Relaxed structures: P63/mmc TaS2(0001) on Pa-3 PdSb2(111)

7 cells of TaS2(0001) on 1 of PdSb2(111), with [1-540] along [10-1]; the film is strained by +4.5% and +4.5% in the plane and −1.4% along its normal. The learned potential PET-MAD placed the film on the substrate, for up to three pairs of terminations. DFT then relaxed up to 6 Å on each side of the interface, with the rest of the substrate held and the rest of the film rigid, and the same atoms of each slab alone.

The interface (16 Pd, 28 S, 32 Sb and 14 Ta atoms), relaxed in r2SCAN+rVV10:
90
Lattice="9.185 0 0 -4.5925 7.9545 0 0 0 38.4" pbc="T T F"
Sb 6.09 0.186 6.813
Sb 1.696 2.577 6.816
Sb 5.968 5.168 6.819
Sb -1.052 1.977 7.899
Sb 3.392 6.056 7.901
Sb -2.348 7.867 7.894
Sb 4.59 2.656 8.311
Pd 4.653 0.016 9.123
Pd 2.276 3.918 9.123
Pd 6.846 4.018 9.128
Pd -4.588 7.952 9.384
Sb -0.002 5.303 9.579
Sb 6.844 0.011 10.627
Sb 1.187 2.019 10.629
Sb 5.75 5.913 10.63
Sb 3.508 0.651 11.501
Sb 6.868 2.705 11.502
Sb 3.401 4.589 11.502
Sb 0 5.303 12.469
Pd 0 2.651 12.922
Pd 4.593 2.651 12.922
Pd -2.296 6.629 12.922
Pd 2.296 6.629 12.922
Sb 0 0 13.375
Sb 5.753 0.67 14.323
Sb 2.296 2.637 14.323
Sb 5.728 4.647 14.323
Sb -1.135 3.307 15.271
Sb 2.296 5.318 15.271
Sb -1.161 7.284 15.271
Sb 0.005 0.001 16.234
Pd 2.291 1.295 16.669
Pd 6.917 1.332 16.674
Pd 0.005 5.305 16.713
Pd 4.577 5.325 16.673
Sb 4.578 2.648 17.039
Sb 1.161 3.277 18.091
Sb -2.341 5.342 18.094
Sb 1.206 7.307 18.094
Sb 2.173 0.086 19.122
Sb 8.039 1.856 19.105
Sb 3.581 6.028 19.124
Sb 4.581 2.644 19.833
Pd 4.547 0.037 20.314
Pd 6.864 3.917 20.313
Pd 2.355 3.994 20.322
Sb -0.006 5.306 20.486
Pd 9.166 0.016 20.667
S 3.999 0.677 22.627
S 0.656 1.904 22.566
S 6.601 3.099 22.62
S 3.201 4.159 22.627
S -3.251 6.433 22.564
S 2.616 7.553 22.566
S 0.018 5.29 22.923
Ta 5.981 1.136 24.114
Ta 2.612 2.206 24.101
Ta 5.221 4.593 24.113
Ta -4.585 7.94 24.103
Ta -0.669 3.283 24.223
Ta 2.087 5.731 24.227
Ta -1.406 6.865 24.221
S 3.994 0.778 25.619
S 0.7 1.841 25.641
S 6.516 3.062 25.628
S 3.291 4.102 25.622
S 0.021 5.296 25.663
S -3.33 6.436 25.654
S 2.664 7.626 25.657
S 1.983 0.378 28.596
S 7.888 1.514 28.596
S 4.607 2.651 28.596
S 1.327 3.787 28.596
S -1.954 4.923 28.596
S 3.951 6.06 28.596
S 0.671 7.196 28.596
Ta 0.015 0.001 30.094
Ta 5.919 1.137 30.094
Ta 2.639 2.273 30.094
Ta -0.641 3.41 30.094
Ta 5.263 4.546 30.094
Ta 1.983 5.682 30.094
Ta -1.298 6.819 30.094
S 1.98 0.383 31.607
S 7.885 1.52 31.607
S 4.605 2.656 31.607
S 1.324 3.792 31.607
S -1.956 4.929 31.607
S 3.949 6.065 31.607
S 0.668 7.202 31.607

The strained slab of P63/mmc TaS2(0001) alone (28 S and 14 Ta atoms), relaxed in r2SCAN+rVV10:
42
Lattice="9.185 0 0 -4.5925 7.9545 0 0 0 22.4" pbc="T T F"
S 3.946 0.738 6.68
S 0.666 1.875 6.68
S 6.571 3.01 6.68
S 3.291 4.147 6.68
S 0.01 5.284 6.68
S -3.27 6.42 6.68
S 2.635 7.556 6.68
Ta 5.908 1.131 8.193
Ta 2.627 2.268 8.193
Ta -0.652 3.405 8.193
Ta 5.253 4.541 8.193
Ta 1.97 5.677 8.193
Ta -1.308 6.814 8.193
Ta -4.588 7.951 8.193
S 3.945 0.739 9.698
S 0.665 1.875 9.699
S 6.57 3.011 9.698
S 3.29 4.148 9.698
S 0.009 5.284 9.699
S -3.271 6.421 9.698
S 2.634 7.557 9.698
S 1.972 0.372 12.711
S 7.877 1.508 12.711
S 4.596 2.645 12.711
S 1.316 3.781 12.711
S -1.964 4.917 12.711
S 3.94 6.054 12.711
S 0.66 7.19 12.711
Ta 5.908 1.131 14.209
Ta 2.628 2.267 14.209
Ta -0.652 3.404 14.209
Ta 5.252 4.54 14.209
Ta 1.972 5.676 14.209
Ta -1.309 6.813 14.209
Ta -4.589 7.949 14.209
S 1.969 0.378 15.722
S 7.874 1.514 15.722
S 4.594 2.65 15.722
S 1.313 3.787 15.722
S -1.967 4.923 15.722
S 3.938 6.059 15.722
S 0.657 7.196 15.722

The interface (16 Pd, 28 S, 32 Sb and 14 Ta atoms), relaxed in r2SCAN+rVV10:
90
Lattice="9.185 0 0 -4.5925 7.9545 0 0 0 40.32" pbc="T T F"
Sb 4.592 2.646 7.371
Sb 5.964 0.218 8.445
Sb 1.8 2.673 8.447
Sb 6.013 5.05 8.445
Sb 2.26 0.014 9.469
Sb 8.041 1.937 9.464
Sb 3.488 5.994 9.468
Sb 4.592 2.649 10.249
Pd 4.602 0.011 10.794
Pd 2.307 3.967 10.793
Pd 6.877 3.971 10.795
Pd 0.008 0 10.924
Sb 0.001 5.301 11.226
Sb 1.158 2.018 12.232
Sb -3.424 5.941 12.23
Sb 2.273 7.941 12.228
Sb 3.465 0.652 13.155
Sb 6.889 2.665 13.154
Sb 3.424 4.628 13.155
Sb 0 5.303 14.102
Pd 0 2.651 14.555
Pd 4.593 2.651 14.555
Pd -2.296 6.629 14.555
Pd 2.296 6.629 14.555
Sb 0 0 15.008
Sb 5.753 0.67 15.956
Sb 2.296 2.637 15.956
Sb 5.728 4.647 15.956
Sb -1.135 3.307 16.904
Sb 2.296 5.318 16.904
Sb -1.161 7.284 16.904
Sb -4.592 7.953 17.852
Pd 2.271 1.31 18.311
Pd 6.91 1.318 18.308
Pd 0.003 5.304 18.324
Pd 4.595 5.331 18.317
Sb 4.574 2.653 18.646
Sb 1.156 7.287 19.744
Sb 1.142 3.324 19.751
Sb -2.295 5.303 19.753
Sb 2.201 0.052 20.725
Sb 8.039 1.884 20.724
Sb 3.535 6.032 20.737
Sb 4.572 2.654 21.43
Pd 4.546 0.1 21.929
Pd 6.81 3.882 21.939
Pd 2.392 3.975 21.941
Pd -0.005 0.015 22.257
S 0.641 1.919 23.982
S -0.002 5.3 23.994
S -3.261 6.428 23.987
S 2.582 7.562 23.977
S 3.943 0.742 24.127
S 6.556 3.047 24.14
S 3.243 4.16 24.139
Ta 4.573 7.941 25.52
Ta 5.967 1.073 25.591
Ta 2.534 2.234 25.581
Ta -0.623 3.398 25.566
Ta 5.248 4.643 25.599
Ta 1.946 5.731 25.563
Ta -1.331 6.777 25.562
S 3.942 0.766 27.048
S 6.542 3.038 27.048
S -0.002 5.3 27.043
S 0.619 1.867 27.06
S 3.277 4.141 27.051
S -3.284 6.484 27.064
S 2.653 7.562 27.072
S 1.965 0.384 30.007
S 7.87 1.52 30.007
S 4.589 2.656 30.007
S 1.309 3.793 30.007
S -1.971 4.929 30.007
S 3.933 6.065 30.007
S 0.653 7.202 30.007
Ta -0.003 0.006 31.505
Ta 5.901 1.143 31.505
Ta 2.621 2.279 31.505
Ta -0.659 3.415 31.505
Ta 5.245 4.552 31.505
Ta 1.965 5.688 31.505
Ta -1.316 6.824 31.505
S 1.962 0.389 33.018
S 7.867 1.526 33.018
S 4.587 2.662 33.018
S 1.306 3.798 33.018
S -1.974 4.935 33.018
S 3.931 6.071 33.018
S 0.65 7.207 33.018

The interface (16 Pd, 28 S, 32 Sb and 14 Ta atoms), relaxed in r2SCAN+rVV10:
90
Lattice="9.185 0 0 -4.5925 7.9545 0 0 0 40.32" pbc="T T F"
Sb 4.591 7.948 7.436
Pd 2.242 1.285 8.006
Pd 6.946 1.292 8.002
Pd 0.001 5.296 8.01
Pd 4.586 5.36 8.006
Sb 4.593 2.645 8.086
Sb 1.282 3.394 9.166
Sb -2.289 5.144 9.162
Sb 1.008 7.361 9.164
Sb -1.029 2.019 10.18
Sb 3.358 6.056 10.184
Sb -2.326 7.831 10.184
Sb 4.593 2.652 10.958
Pd 0.002 0.001 11.629
Pd 4.586 0.011 11.583
Pd 2.312 3.98 11.582
Pd 6.884 3.965 11.582
Sb 0.001 5.303 12.036
Sb 1.135 1.996 12.985
Sb -3.432 5.973 12.985
Sb 2.296 7.94 12.985
Sb 3.457 0.655 13.932
Sb 6.889 2.666 13.932
Sb 3.432 4.633 13.932
Sb 0 5.303 14.88
Pd 0 2.651 15.333
Pd 4.593 2.651 15.333
Pd -2.296 6.629 15.333
Pd 2.296 6.629 15.333
Sb 0 0 15.786
Sb 5.758 0.699 16.747
Sb 2.328 2.639 16.729
Sb 5.713 4.64 16.744
Sb -1.164 7.319 17.64
Sb -1.161 3.294 17.652
Sb 2.339 5.319 17.651
Sb -4.578 7.949 18.681
Pd -0.002 5.315 18.93
Pd 2.317 1.318 19.057
Pd 6.908 1.359 19.115
Pd 4.583 5.286 19.115
Sb 4.586 2.643 19.876
Sb 1.125 3.326 20.325
Sb -2.261 5.33 20.396
Sb 1.19 7.25 20.354
Sb 3.209 0.116 21.318
Sb 7.623 2.7 21.354
Sb 3.077 5.166 21.364
S -0.067 5.298 23.747
S 0.564 1.872 23.774
S 6.454 2.971 23.837
S -3.35 6.462 23.777
S 2.581 7.551 23.787
S 3.852 0.765 23.86
S 3.265 4.152 23.863
Ta 5.874 1.066 25.33
Ta 2.47 2.261 25.325
Ta -0.678 3.442 25.311
Ta 5.257 4.591 25.323
Ta 1.839 5.691 25.322
Ta -1.384 6.734 25.318
Ta 4.528 7.95 25.333
S 3.857 0.751 26.769
S 0.561 1.896 26.831
S 6.513 2.997 26.781
S 3.237 4.176 26.765
S -0.065 5.295 26.839
S -3.338 6.454 26.837
S 2.573 7.541 26.834
S 1.92 0.378 29.781
S 7.825 1.515 29.781
S 4.545 2.651 29.781
S 1.264 3.787 29.781
S -2.016 4.924 29.781
S 3.889 6.06 29.781
S 0.608 7.196 29.781
Ta 9.137 0.001 31.279
Ta 5.856 1.137 31.279
Ta 2.576 2.274 31.279
Ta -0.704 3.41 31.279
Ta 5.2 4.546 31.279
Ta 1.92 5.683 31.279
Ta -1.36 6.819 31.279
S 1.918 0.384 32.792
S 7.822 1.52 32.792
S 4.542 2.657 32.792
S 1.262 3.793 32.792
S -2.019 4.929 32.792
S 3.886 6.066 32.792
S 0.606 7.202 32.792
